Relaxed structures: amorphous SiO2/HfO2 with an oxide layer of 75% Sr and 25% Be

Each slab has the added oxide between SiO2 below and HfO2 above. Learned potentials melted, quenched and relaxed it. DFT then relaxed only its middle, for up to 12 steps.

A slab (Be2Hf24O104Si24Sr6), relaxed in r2SCAN:
160
Lattice="10.5 0 0 0 10.5 0 0 0 29" pbc="T T F"
O 7.79 6.24 5.405
O 10.41 6.859 5.396
O 4.939 6.402 5.457
O 6.233 4.165 5.63
O 9.533 4.225 5.736
O 2.525 7.428 5.78
O 0.733 9.463 5.767
O 2.498 0.951 5.945
O 7.831 2.153 6.027
Si 6.339 5.727 5.96
Si 9.263 5.832 5.988
O 10.414 1.648 6.052
Si 0.988 7.881 6.116
O 5.089 1.95 6.189
Si 1.001 0.464 6.393
Si 6.422 2.822 6.498
Si 9.294 2.764 6.461
Si 3.802 6.824 6.572
Si 3.625 1.691 6.857
O 2.949 3.075 7.344
O 4.55 7.909 7.537
O 3.467 5.588 7.606
O 6.349 5.993 7.567
O 9.305 6.053 7.612
O 0.857 7.606 7.718
O 0.977 0.293 7.999
O 1.061 4.887 7.955
O 7.126 8.416 8.042
O 3.947 0.714 8.09
O 9.174 3.035 8.085
O 6.599 3.22 8.085
Si 2.572 4.368 8.218
Si 0.24 6.236 8.348
Si 5.906 7.375 8.272
O 9.079 9.995 8.731
O 6.504 0.295 8.835
Si 7.905 3.385 9.062
Si 7.565 9.588 9.061
Si 4.948 0.604 9.386
Si 0.086 10.39 9.354
O 3.137 4.135 9.681
O 7.957 4.855 9.769
O 5.475 7.297 9.828
O 0.38 6.367 9.926
O 4.856 2.089 10.118
Sr 2.829 8.291 10.258
O 0.665 9.211 10.257
O 4.472 9.925 10.309
O 0.021 1.196 10.353
O 7.73 2.413 10.365
Si 4.301 3.507 10.612
O 7.459 8.924 10.577
O 5.469 4.646 10.689
Si 7.011 5.028 11.066
Si 6.305 7.902 11.103
O 1.159 4.216 11.336
Si 0.486 5.681 11.42
O 7.047 6.534 11.651
Si 10.479 1.463 11.973
Si 7.908 2.579 12.001
O 3.62 3.473 12.085
O 1.703 6.663 12.106
O 9.491 2.733 12.247
O 9.655 5.899 12.199
O 5.377 8.288 12.329
O 7.258 4.061 12.361
O 1.433 1.978 12.537
Si 2.04 3.486 12.525
Sr 9.683 8.271 12.533
O 9.798 0.238 12.782
O 7.281 1.452 12.934
Be 6.034 9.269 13.321
Be 8.299 0.301 13.506
O 7.596 9.32 13.477
Sr 5.602 5.879 13.703
Si 2.023 6.273 13.72
O 1.867 4.576 13.758
O 3.508 6.729 14.097
O 5.376 9.717 14.617
O 3.425 2.366 14.689
O 0.936 6.886 14.699
O 7.036 7.126 15.071
O 8.377 0.453 15.156
Sr 5.541 1.633 15.262
O 0.817 1.975 15.466
Hf 7.167 9.228 15.621
Sr 3.481 8.628 15.751
Si 2.418 2.063 15.872
Sr 0.462 4.776 15.993
Hf 9.773 1.105 16.4
O 2.887 0.682 16.66
O 6.423 0.085 16.949
Hf 7.208 6.509 16.939
O 0.409 10.045 16.904
O 2.382 3.315 16.956
O 8.469 8.493 16.996
O 9.014 5.641 17.178
O 5.681 7.979 17.171
O 9.35 2.904 17.284
O 6.111 4.883 17.283
O 2.464 8.576 17.933
O 5.013 2.185 17.971
O 1.867 5.573 18.21
Hf 1.732 10.475 18.232
O 9.11 0.547 18.334
Hf 5.98 0.607 18.733
Hf 9.147 9.009 18.82
O 1.028 1.852 18.86
Hf 2.126 3.681 18.874
Hf 5.832 3.712 18.89
O 7.547 7.073 19.012
Hf 9.209 5.744 19.105
O 10.427 7.306 19.125
Hf 9.275 2.365 19.169
Hf 2.086 7.233 19.245
Hf 5.562 8.024 19.187
O 7.229 2.074 19.3
O 4.471 9.831 19.425
O 3.969 4.168 19.597
O 0.147 4.269 19.578
O 7.692 4.458 19.632
O 4.043 6.928 19.564
O 7.29 9.615 19.592
O 0.477 9.704 19.656
O 2.215 3.113 21.235
O 5.713 3.111 21.235
O 9.214 3.112 21.236
O 2.212 8.362 21.236
O 5.715 8.362 21.238
O 9.214 8.362 21.238
O 2.215 0.387 21.431
O 5.717 0.387 21.431
O 9.214 0.386 21.436
O 2.218 5.638 21.428
O 5.714 5.637 21.432
O 9.215 5.635 21.435
Hf 0.466 4.524 21.719
Hf 3.965 4.523 21.72
Hf 7.463 4.524 21.72
Hf 0.465 9.773 21.723
Hf 3.965 9.774 21.72
Hf 7.465 9.773 21.725
Hf 2.216 1.86 22.818
Hf 5.716 1.858 22.819
Hf 9.215 1.858 22.82
Hf 2.216 7.107 22.818
Hf 5.714 7.108 22.821
Hf 9.216 7.108 22.821
O 0.466 0.711 23.245
O 3.966 0.711 23.245
O 7.464 0.711 23.249
O 0.466 3.15 23.189
O 3.965 3.151 23.191
O 7.461 3.15 23.191
O 0.468 5.958 23.244
O 3.966 5.96 23.247
O 7.463 5.961 23.245
O 0.465 8.398 23.193
O 3.961 8.401 23.19
O 7.464 8.4 23.196

A slab (Be2Hf24O104Si24Sr6), relaxed in r2SCAN:
160
Lattice="10.5 0 0 0 10.5 0 0 0 29" pbc="T T F"
O 7.074 5.351 5.419
O 8.519 3.264 5.49
O 4.987 6.878 5.579
O 9.658 9.838 5.611
O 0.181 1.954 5.759
O 0.359 4.674 5.771
O 2.232 6.563 5.849
O 10.15 7.222 5.782
O 5.812 2.971 5.857
O 3.707 4.437 5.894
O 7.643 7.976 5.86
Si 7.146 3.866 6.088
Si 6.57 6.749 6.07
Si 9.993 3.36 6.182
Si 3.713 6.039 6.242
Si 9.18 8.419 6.287
Si 0.029 0.477 6.41
Si 0.732 6.16 6.351
O 3.584 1.677 6.502
Si 4.358 3.107 6.591
O 1.559 10.446 6.619
Si 2.772 0.63 7.461
O 7.267 3.893 7.712
O 6.54 6.491 7.658
O 9.819 3.483 7.793
O 3.912 6.239 7.846
O 9.779 0.637 7.855
O 9.44 8.628 7.906
O 0.684 6.24 7.981
O 3.672 9.899 8.062
O 4.418 3.445 8.162
O 2.139 1.494 8.689
Si 8.556 4.02 8.667
Si 5.299 6.483 8.67
Si 9.726 9.904 8.931
O 8.817 5.601 8.99
O 5.23 8.004 9.305
Si 10.341 6.162 9.372
Si 4.179 9.259 9.466
Si 4.355 3.907 9.676
O 5.371 5.256 9.793
O 0.595 10.118 9.787
O 2.844 4.32 9.91
O 8.402 9.94 9.856
Si 1.334 1.069 10.046
O 8.313 3.202 10.028
O 2.871 8.598 10.158
O 10.218 7.539 10.258
O 4.728 0.009 10.355
O 0.499 5.115 10.413
O 0.129 2.04 10.52
O 4.715 2.67 10.67
O 2.482 1.023 11.185
Si 9.211 2.452 11.181
Si 1.956 4.848 11.151
Si 4.13 1.242 11.28
O 2.679 6.286 11.492
Si 8.176 10.075 11.461
Si 2.772 7.87 11.593
O 8.357 1.165 11.756
Si 10.275 7.897 11.884
O 6.756 9.476 11.943
O 9.446 9.302 12.145
Sr 7.723 5.379 12.259
O 1.341 8.34 12.277
O 9.218 3.45 12.424
O 1.957 3.938 12.393
O 4.153 8.248 12.382
O 4.53 1.179 12.814
O 9.597 6.765 12.767
Si 5.715 8.66 12.949
O 6.455 7.293 13.367
Be 8.848 2.418 13.702
Be 4.254 0.243 14.038
Sr 0.859 10.43 14.124
O 5.26 9.555 14.204
O 10.06 1.858 14.307
O 7.466 2.926 14.265
Sr 0.681 3.987 14.383
Sr 4.345 3.073 14.803
O 3.18 0.75 14.983
Sr 3.828 7.273 15.098
Sr 8.288 7.507 15.061
O 9.008 4.945 15.241
Si 7.651 4.038 15.403
O 2.771 4.891 15.366
O 6.247 4.878 15.425
O 9.688 9.36 15.422
O 2.178 8.869 15.613
Hf 2.805 10.201 16.843
O 0.761 3.614 17.025
O 7.798 3.589 16.986
O 4.538 8.915 17.035
O 0.854 0.623 17.119
O 7.614 8.849 17.07
Hf 9.437 10.176 17.128
O 7.764 0.901 17.163
O 4.561 0.996 17.159
O 4.358 3.692 17.173
O 0.769 6.182 17.184
O 4.332 6.238 17.247
O 7.843 6.157 17.29
Hf 2.533 4.852 17.353
Hf 9.628 4.897 17.518
Hf 5.985 4.941 17.578
Hf 6.095 10.142 17.614
O 9.739 8.64 18.454
O 2.451 8.695 18.48
Hf 0.859 2.126 18.606
Hf 7.857 2.245 18.711
Hf 4.297 2.278 18.707
Hf 0.887 7.473 18.737
Hf 4.275 7.649 18.7
Hf 7.824 7.579 18.704
O 2.521 3.398 18.824
O 6.143 3.448 18.932
O 9.551 3.432 18.875
O 2.631 0.93 19.087
O 9.569 0.919 19.108
O 2.587 6.186 19.14
O 6.064 8.732 19.075
O 6.123 0.925 19.205
O 6.073 6.23 19.157
O 9.587 6.17 19.176
O 0.837 2.08 20.812
O 4.342 2.076 20.812
O 7.84 2.079 20.816
O 0.837 7.33 20.814
O 4.342 7.327 20.809
O 7.843 7.328 20.809
O 0.841 4.801 21.009
O 4.34 4.799 21.002
O 7.841 4.799 21.011
O 4.341 10.048 21.005
O 0.839 10.052 21.011
O 7.84 10.051 21.006
Hf 2.591 0.664 21.295
Hf 6.09 0.666 21.296
Hf 9.588 0.666 21.298
Hf 2.59 5.915 21.294
Hf 6.091 5.914 21.292
Hf 9.591 5.916 21.298
Hf 0.84 3.328 22.398
Hf 4.34 3.329 22.395
Hf 7.84 3.328 22.402
Hf 0.839 8.579 22.399
Hf 4.341 8.577 22.395
Hf 7.839 8.577 22.395
O 2.59 2.032 22.767
O 6.091 2.033 22.772
O 9.59 2.034 22.773
O 2.591 4.474 22.82
O 6.087 4.476 22.822
O 9.591 4.476 22.825
O 2.592 7.281 22.768
O 6.091 7.283 22.765
O 9.588 7.283 22.772
O 2.591 9.723 22.822
O 6.089 9.725 22.823
O 9.587 9.726 22.823

A slab (Be2Hf24O104Si24Sr6), relaxed in r2SCAN:
160
Lattice="10.5 0 0 0 10.5 0 0 0 28" pbc="T T F"
O 1.726 0.815 5.081
O 8.563 4.352 5.134
O 8.873 7.211 5.214
O 9.904 9.843 5.202
O 4.494 1.259 5.279
O 7.326 1.817 5.405
O 9.898 2.016 5.439
O 2.766 3.223 5.462
Si 0.227 0.651 5.743
O 5.592 3.574 5.686
O 6.58 5.995 5.743
Si 2.967 1.622 5.773
Si 8.563 2.838 5.82
Si 8.208 5.837 5.79
Si 5.797 2.002 5.947
O 1.761 5.754 5.966
Si 9.53 8.482 6.029
Si 2.728 4.519 6.415
Si 5.654 4.928 6.551
O 0.451 7.987 6.583
O 4.114 5.325 6.677
Si 1.43 6.865 7.118
O 8.553 8.902 7.243
O 0.432 0.506 7.358
O 2.876 1.287 7.367
O 8.455 3.114 7.434
O 8.64 5.703 7.361
O 4.446 9.767 7.424
O 5.712 1.647 7.518
O 2.737 7.598 7.748
O 2.188 3.916 7.831
O 6.353 4.644 7.998
Si 7.969 4.474 8.208
Si 1.719 0.686 8.342
Si 3.528 8.816 8.349
Si 5.332 0.296 8.357
O 0.811 6.047 8.37
Si 8.082 9.222 8.74
O 6.681 10.021 8.661
O 0.02 3.694 8.942
O 2.253 9.74 8.895
Si 1.31 4.654 8.96
O 4.607 8.124 9.32
O 7.837 7.787 9.452
O 1.251 1.578 9.652
O 9.208 9.836 9.706
O 4.562 0.494 9.781
O 8.077 4.245 9.808
Si 10.482 2.561 10.097
O 9.133 1.736 10.204
O 1.949 4.955 10.4
Si 4.978 7.578 10.797
Si 7.852 7.17 10.943
Si 8.944 0.329 11.042
O 9.127 6.13 11.02
O 6.295 6.657 11.021
O 3.698 6.679 11.14
Sr 0.892 8.618 11.104
Si 8.903 4.522 11.26
Si 4.218 10.372 11.335
O 10.299 3.624 11.371
O 4.085 3.882 11.424
O 7.423 0.454 11.509
Sr 6.233 2.894 11.453
Si 3.183 5.167 11.473
O 5.117 8.97 11.624
O 2.703 10.091 11.664
O 10.125 10.432 12.012
O 8.154 8.15 12.186
O 4.977 0.908 12.303
O 7.94 4.223 12.46
Be 6.401 0.171 12.605
O 2.676 5.41 13.025
O 0.065 7.613 13.303
Sr 3.099 2.517 13.42
Si 8.966 7.678 13.591
O 6.268 2.851 13.943
O 5.347 5.556 13.893
O 6.589 10.324 14.043
O 8.348 6.278 14.095
O 0.918 2.156 14.241
Si 3.806 5.688 14.314
Sr 0.503 10.02 14.296
Sr 0.405 5.391 14.673
O 8.659 8.785 14.706
Hf 7.225 4.557 14.769
O 8.891 0.859 14.976
O 3.582 7.128 15.019
Sr 6.066 7.934 14.951
Be 7.944 10.148 15.031
O 3.192 4.482 15.222
Hf 6 1.43 15.272
O 4.029 1.454 15.315
O 9.045 3.881 15.263
Hf 10.104 2.196 15.66
O 6.712 5.91 16.305
O 2.902 9.592 16.354
O 6.992 10.263 16.407
O 0.84 0.534 16.504
O 6.574 2.94 16.494
O 1.48 6.426 16.73
O 1.011 3.45 16.806
Hf 2.977 0.969 17.015
Hf 3.159 7.794 17.035
Hf 2.794 4.547 17.228
O 5.131 8.262 17.335
O 3.874 3.003 17.741
O 4.132 5.95 17.76
O 4.73 0.643 17.908
O 9.637 1.798 17.993
O 10.031 8.655 17.994
Hf 6.109 6.426 18.13
O 9.608 5.275 18.249
Hf 6.266 9.879 18.2
Hf 0.129 0.056 18.306
Hf 5.839 2.772 18.341
Hf 0.341 6.891 18.373
Hf 10.471 3.571 18.537
O 1.851 1.059 18.802
O 6.702 4.593 18.812
O 2.075 8.035 18.773
O 7.14 8.112 18.838
O 7.044 1.222 18.874
O 1.671 4.757 18.905
O 0.598 2.978 20.462
O 5.848 2.978 20.468
O 0.596 6.479 20.464
O 5.846 6.48 20.469
O 0.595 9.977 20.463
O 5.844 9.979 20.469
O 3.127 2.979 20.662
O 8.375 2.979 20.666
O 3.124 6.478 20.663
O 8.373 6.481 20.666
O 3.123 9.979 20.663
O 8.373 9.979 20.666
Hf 2.013 1.229 20.946
Hf 2.014 4.727 20.947
Hf 2.011 8.228 20.947
Hf 7.262 1.23 20.954
Hf 7.263 4.729 20.952
Hf 7.26 8.23 20.956
Hf 9.849 6.479 22.05
Hf 4.598 2.977 22.052
Hf 9.851 2.978 22.05
Hf 4.596 6.477 22.053
Hf 4.595 9.978 22.053
Hf 9.849 9.978 22.05
O 0.644 1.229 22.418
O 5.893 1.228 22.425
O 0.645 4.726 22.418
O 5.893 4.728 22.423
O 0.644 8.229 22.421
O 5.892 8.228 22.428
O 3.451 1.229 22.476
O 8.703 1.23 22.479
O 3.452 4.728 22.477
O 8.705 4.731 22.478
O 3.451 8.228 22.475
O 8.704 8.231 22.479

A slab (Be2Hf24O104Si24Sr6), relaxed in r2SCAN:
160
Lattice="10.5 0 0 0 10.5 0 0 0 29" pbc="T T F"
O 0.976 9.902 5.443
O 9.453 1.031 5.451
O 2.692 1.472 5.464
O 9.105 8.671 5.65
O 3.424 9.337 5.636
O 3.265 4.152 5.686
O 4.354 6.725 5.709
O 8.498 3.562 5.833
Si 9.963 10.041 5.963
O 0.69 3.065 6.081
O 5.934 4.643 6.121
Si 2.359 10.477 6.058
Si 9.647 2.476 6.246
Si 2.338 2.895 6.214
O 8.193 6.123 6.177
Si 4.397 5.188 6.324
Si 4.208 8.184 6.456
Si 7.524 4.675 6.561
O 5.645 8.907 6.735
Si 8.807 7.499 6.783
O 10.143 7.243 7.646
O 9.979 10.101 7.585
O 2.252 0.192 7.69
O 9.347 2.107 7.809
O 2.799 2.696 7.77
O 3.351 7.867 7.809
O 7.481 0.161 7.937
O 3.961 5.355 7.892
O 7.769 8.031 7.89
Si 6.704 9.219 7.92
O 7.533 4.379 8.148
Si 9.003 0.622 8.366
Si 2.952 1.328 8.635
Si 3.072 6.487 8.645
O 1.5 6.109 8.778
Si 10.475 8.391 8.807
O 4.458 0.77 8.899
O 10.034 4.497 9.215
O 5.961 9.218 9.347
O 1.346 8.777 9.352
Si 8.416 4.51 9.494
O 9.704 0.587 9.821
O 1.921 1.405 9.896
Si 0.694 5.339 9.943
O 9.271 8.379 9.889
O 8.05 5.993 10.037
Si 5.265 10.479 10.097
O 3.533 6.603 10.205
O 8.128 3.333 10.537
Si 0.544 1.033 10.77
O 6.264 1.038 10.76
O 1.822 4.628 10.841
Si 8.948 7.074 10.818
O 10.458 6.406 10.972
O 4.434 9.781 11.318
O 10.497 2.449 11.417
Si 3.164 5.507 11.42
O 4.234 4.384 11.618
Sr 2.213 8.611 11.599
O 0.919 0.041 11.938
Si 8.962 2.847 11.887
Be 5.617 4.309 12.207
O 8.313 7.487 12.214
Si 6.58 1.475 12.322
O 8.212 1.5 12.426
O 6.431 5.551 12.508
O 6.119 2.945 12.692
O 2.582 6.345 12.656
O 5.883 8.141 12.937
Si 4.995 9.489 12.908
O 9.145 4 12.956
Si 6.968 6.92 13.11
O 5.925 0.286 13.23
Sr 1.02 4.114 13.282
O 3.644 9.307 13.732
O 7.589 6.693 14.548
Sr 9.821 7.427 14.687
Sr 2.027 0.529 14.777
Sr 7.475 4.195 14.789
O 2.976 3.999 14.883
Sr 3.013 7.087 15.114
O 0.822 2.641 15.415
O 5.394 2.701 15.432
O 5.157 5.431 15.427
O 0.809 5.503 15.393
O 0.82 9.112 15.391
Si 4.417 3.984 15.579
Be 1.584 4.022 15.764
O 9.686 7.475 17.097
O 4.406 7.642 17.132
O 4.421 0.442 17.182
O 9.719 0.529 17.152
O 1.731 0.553 17.215
O 4.304 3.963 17.229
O 9.636 4.041 17.186
O 6.916 0.48 17.278
O 1.708 4.066 17.33
O 6.884 4.097 17.255
O 1.739 7.419 17.296
O 6.888 7.572 17.328
Hf 0.332 2.252 17.443
Hf 0.434 9.286 17.39
Hf 5.635 2.147 17.523
Hf 0.372 5.765 17.547
Hf 5.668 5.89 17.538
Hf 5.631 9.293 17.7
Hf 8.343 0.52 18.744
Hf 3.025 0.52 18.771
Hf 8.276 4.029 18.758
Hf 3.04 7.535 18.8
Hf 8.328 7.527 18.767
Hf 3.014 4.001 18.857
O 4.184 5.789 18.925
O 9.425 9.251 18.906
O 4.185 2.245 18.985
O 9.399 2.276 18.969
O 9.415 5.791 19.009
O 4.2 9.275 19.104
O 1.635 2.276 19.188
O 6.888 2.283 19.183
O 6.888 5.785 19.221
O 1.66 9.279 19.156
O 1.646 5.746 19.251
O 6.907 9.29 19.265
O 2.791 0.527 20.902
O 8.041 0.526 20.904
O 2.79 4.021 20.9
O 8.04 4.023 20.905
O 2.789 7.526 20.898
O 8.038 7.524 20.903
O 0.263 0.53 21.098
O 5.512 0.522 21.092
O 0.261 4.025 21.096
O 5.512 4.019 21.097
O 0.261 7.526 21.098
O 5.511 7.521 21.094
Hf 1.38 2.277 21.386
Hf 6.63 2.271 21.385
Hf 1.375 5.775 21.382
Hf 6.626 5.771 21.386
Hf 1.377 9.277 21.384
Hf 6.628 9.272 21.385
Hf 4.045 0.521 22.485
Hf 9.293 0.526 22.489
Hf 4.041 4.019 22.486
Hf 9.293 4.023 22.489
Hf 4.039 7.52 22.483
Hf 9.29 7.524 22.488
O 2.749 2.275 22.861
O 5.191 2.268 22.911
O 7.998 2.275 22.862
O 10.441 2.277 22.915
O 2.745 5.776 22.853
O 5.186 5.769 22.909
O 7.995 5.777 22.86
O 10.437 5.773 22.911
O 2.747 9.272 22.857
O 5.189 9.271 22.907
O 7.996 9.275 22.86
O 10.438 9.276 22.91

A slab (Be2Hf24O104Si24Sr6), relaxed in r2SCAN:
160
Lattice="10.5 0 0 0 10.5 0 0 0 29" pbc="T T F"
O 9.097 1.572 5.383
O 8.231 4.339 5.471
O 7.171 6.848 5.473
O 8.261 9.441 5.528
O 0.413 10.182 5.772
Si 9.341 0.075 6.034
O 5.529 4.785 6.143
O 3.192 10.084 6.124
Si 8.939 3.014 6.174
Si 7.1 5.345 6.153
Si 7.196 8.347 6.16
O 5.653 8.899 6.178
O 5.599 0.946 6.357
O 2.897 3.779 6.596
O 10.487 3.394 6.685
Si 4.717 10.113 6.744
Si 1.708 10.411 6.755
O 1.726 1.472 7.194
O 7.702 2.66 7.198
Si 4.393 4.19 7.201
Si 1.526 3.075 7.259
Si 6.295 1.896 7.495
O 9.164 0.213 7.651
O 7.541 5.536 7.713
O 7.702 8.119 7.69
O 5.116 2.912 7.897
O 1.435 9.415 8.012
O 4.138 5.215 8.434
O 4.487 10.1 8.353
O 6.744 0.899 8.687
Si 7.386 6.855 8.656
O 1.603 3.578 8.793
Si 8.28 0.438 8.972
O 5.848 6.997 9.155
Si 1.491 9.223 9.603
O 8.546 6.654 9.722
Si 4.818 5.862 9.765
O 9.157 1.448 9.902
O 1.872 7.681 9.902
O 7.997 9.624 9.927
Si 1.308 3.618 10.334
O 2.526 10.283 10.314
Sr 4.844 9.281 10.376
O 0.175 9.481 10.521
O 10.215 3.691 10.589
O 5.821 4.945 10.666
O 3.808 6.554 10.821
O 2.087 2.389 11.006
O 7.515 3.055 10.991
O 1.98 4.914 11.029
Si 9.094 2.564 11.084
Si 1.893 6.56 11.103
Si 9.028 6.619 11.251
O 0.122 6.495 11.387
Si 2.514 0.921 11.518
Si 7.91 9.417 11.555
Si 6.942 4.392 11.711
O 8.353 7.902 11.944
O 8.258 5.35 11.973
O 6.466 9.782 12.066
Si 0.069 9.927 12.083
O 3.893 0.832 12.255
O 9.04 10.338 12.28
O 1.204 0.541 12.461
O 9.439 2.387 12.606
O 2.211 6.989 12.674
Sr 6.077 1.432 13.114
O 6.178 4.077 13.09
O 0.421 8.825 13.188
Sr 10.493 4.334 13.395
Sr 4.183 5.566 13.518
Si 1.194 7.579 13.861
O 0.188 6.517 14.46
O 8.073 1.026 14.618
Be 6.469 3.97 14.831
O 2.237 4.569 14.754
O 2.27 8.235 14.903
Sr 1.463 0.326 15.089
O 8.084 3.741 15.052
O 5.661 2.584 15.259
Si 8.732 2.316 15.392
O 5.704 5.315 15.405
O 10.364 2.458 15.538
O 2.94 2.147 15.797
O 6.306 9.216 15.774
O 9.842 9.385 15.926
Si 2.507 3.671 16.03
Hf 7.968 10.171 16.072
Be 2.614 7.756 16.289
Sr 10.342 5.746 16.706
O 8.543 1.603 16.941
Hf 4.819 2.081 16.928
O 3.741 4.183 17.01
O 3.934 7.451 17.003
O 3.751 0.107 17.114
O 1.389 3.799 17.285
Hf 5.337 5.612 17.299
O 1.48 7.621 17.341
O 6.25 0.557 17.5
Hf 5.201 9.165 17.505
O 0.938 0.452 17.617
O 6.406 7.354 17.597
O 6.183 3.792 17.674
Hf 10.476 9.001 17.804
Hf 10.352 2.366 17.886
O 9.259 4.095 17.964
O 8.558 9.633 18.156
O 9.454 7.278 18.309
O 3.662 2.181 18.78
Hf 2.596 0.396 18.896
Hf 2.649 4.016 19.038
O 3.939 5.694 19.033
Hf 7.544 0.639 19.112
Hf 7.645 3.781 19.053
Hf 2.692 7.326 19.054
Hf 7.683 7.558 19.066
O 3.725 9.112 19.132
O 9.002 2 19.374
O 1.226 2.322 19.482
O 1.402 5.673 19.491
O 6.911 5.678 19.462
O 1.165 9.164 19.511
O 6.463 9.234 19.491
O 6.41 2.204 19.616
O 2.439 0.441 21.163
O 7.691 0.449 21.169
O 2.441 3.945 21.164
O 7.691 3.939 21.169
O 2.441 7.443 21.168
O 7.69 7.443 21.168
O 5.163 0.444 21.358
O 10.412 0.443 21.358
O 5.163 3.942 21.362
O 10.413 3.944 21.36
O 5.164 7.442 21.363
O 10.412 7.444 21.362
Hf 1.028 2.194 21.645
Hf 1.028 9.193 21.648
Hf 6.278 9.194 21.65
Hf 6.281 2.193 21.655
Hf 1.029 5.694 21.65
Hf 6.278 5.692 21.652
Hf 3.691 0.442 22.748
Hf 8.944 0.443 22.753
Hf 3.691 3.941 22.751
Hf 8.944 3.942 22.753
Hf 3.692 7.442 22.752
Hf 8.943 7.443 22.752
O 2.397 2.194 23.118
O 7.648 2.196 23.132
O 2.397 5.693 23.125
O 7.648 5.694 23.125
O 2.397 9.197 23.123
O 7.648 9.197 23.123
O 4.839 2.191 23.177
O 10.092 2.192 23.173
O 4.839 5.691 23.176
O 10.09 5.693 23.176
O 4.838 9.192 23.174
O 10.09 9.193 23.176

A slab (Be2Hf24O104Si24Sr6), relaxed in r2SCAN:
160
Lattice="10.5 0 0 0 10.5 0 0 0 29" pbc="T T F"
O 8.393 4.509 5.209
O 8.244 7.063 5.199
O 7.973 9.884 5.284
O 0.347 5.81 5.421
O 7.394 2.097 5.552
O 5.726 4.216 5.684
O 3.001 4.612 5.713
Si 9.213 5.822 5.736
O 9.852 1.128 5.888
Si 7.237 3.66 5.988
Si 8.273 8.459 6.041
Si 8.248 0.815 6.06
O 0.649 3.451 6.131
Si 1.443 4.853 6.224
O 4.195 2.248 6.321
Si 4.308 3.884 6.408
O 9.821 8.393 6.478
Si 0.405 1.994 6.768
O 1.873 1.411 7.018
O 1.326 9.439 7.288
Si 3.43 1.327 7.408
O 9.158 5.789 7.363
O 7.431 8.527 7.456
O 3.8 10.243 7.513
O 7.784 0.582 7.614
O 7.485 3.846 7.601
O 1.698 5.361 7.754
Si 0.031 8.687 7.88
O 4.382 4.26 8.012
O 3.086 7.684 8.075
Si 2.68 9.255 8.135
O 10.147 2.132 8.163
Si 8.338 4.94 8.459
Si 7.905 9.722 8.495
Si 1.965 6.646 8.694
O 0.535 7.417 8.751
O 9.495 9.501 8.824
O 3.798 1.893 8.88
Si 4.319 3.356 9.428
O 7.423 5.881 9.358
O 9.285 4.148 9.511
Si 9.969 2.685 9.641
O 2.378 9.708 9.634
O 7.119 9.657 9.863
O 2.194 6.33 10.217
O 5.665 3.078 10.323
O 0.877 2.852 10.432
O 9.09 1.662 10.572
O 3.498 4.207 10.586
Si 7.284 6.245 10.925
O 6.095 7.356 10.92
O 4.729 9.484 10.875
Si 3.206 9.979 11.011
Si 6.236 8.994 11.094
O 3.141 1.011 11.354
Si 2.716 5.388 11.39
O 8.586 6.747 11.705
O 6.611 5.01 11.794
Si 6.104 3.457 11.862
Si 0.875 3.173 12.03
O 2.361 9.041 12.04
Sr 9.43 9.117 12.045
Si 8.819 1.99 12.169
O 1.475 4.685 12.2
O 7.31 2.498 12.331
O 7.035 9.204 12.434
O 9.782 3.337 12.469
O 3.355 6.447 12.454
Be 2.885 1.522 12.713
O 1.531 2.15 13.025
O 5.051 3.324 13.09
Si 2.527 7.8 13.12
O 9.194 0.821 13.163
Sr 9.835 5.699 13.512
O 0.986 7.469 13.452
Sr 5.941 6.912 13.646
O 3.723 1.226 13.927
O 3.559 8.402 14.198
Si 4.627 2.436 14.462
O 7.83 5.441 14.861
Sr 2.03 10.409 15.164
O 5.843 1.778 15.33
O 3.77 3.433 15.409
O 4.502 6.269 15.447
O 6.241 8.549 15.36
Sr 8.317 1.496 15.527
Hf 4.292 8.211 16.228
O 9.012 9.844 16.322
Be 5.418 0.625 16.359
O 2.222 8.295 16.473
O 4.111 10.359 16.524
Hf 3.85 4.937 16.706
Hf 7.73 5.011 16.738
Hf 7.407 8.762 16.903
O 9.071 3.557 17.017
O 0.964 0.644 17.152
O 5.835 4.5 17.255
O 6.622 0.355 17.359
O 8.135 6.87 17.432
O 1.869 5.257 17.522
O 5.681 8.403 17.84
O 3.888 6.757 17.865
Hf 1.865 7.391 18.143
Hf 10.071 10.18 18.089
O 10.459 8.028 18.283
O 3.779 3.815 18.657
Sr 2.778 0.677 18.79
O 8.883 1.363 18.848
O 7.803 4.654 18.991
O 8.237 9.224 18.964
Hf 9.411 3.367 19.119
O 2.956 8.781 19.167
Hf 7.059 0.418 19.33
Hf 5.756 4.213 19.292
Hf 9.029 6.91 19.312
Hf 2.017 4.463 19.373
O 10.357 5.353 19.468
Hf 4.686 7.891 19.49
O 0.906 2.791 19.662
O 0.717 10.167 19.721
O 6.073 2.267 19.752
O 5.533 6.068 19.921
O 2.202 6.308 20.128
O 5.822 9.508 20.185
O 7.797 6.804 20.925
O 10.069 7.746 21.045
O 9.397 3.56 21.258
O 4.37 4.177 21.453
Hf 0.295 9.707 21.527
O 4.387 0.797 21.613
O 7 0.795 21.562
O 9.707 0.9 21.59
O 6.898 4.242 21.571
O 4.437 7.647 21.577
O 1.615 4.27 21.796
Hf 0.946 6.266 21.778
Hf 5.877 2.524 21.948
Hf 5.983 6.057 21.978
O 1.687 0.611 22.12
Hf 0.545 2.468 22.055
O 1.709 8.214 22.326
Hf 5.784 9.736 22.291
Hf 8.558 7.478 22.65
O 6.583 8.005 22.78
Hf 8.469 4.17 22.974
O 9.862 5.903 22.986
Hf 8.337 0.857 23.127
Hf 3.163 4.273 23.098
O 9.297 9.378 23.089
Hf 3.403 7.619 23.235
Hf 3.263 0.993 23.259
O 4.51 2.594 23.489
O 7.231 2.609 23.456
O 7.432 5.844 23.476
O 4.588 5.885 23.497
O 2.134 6.028 23.539
O 9.706 2.527 23.608
O 2.032 2.603 23.66
O 3.964 9.574 23.683
O 6.721 10.414 23.866
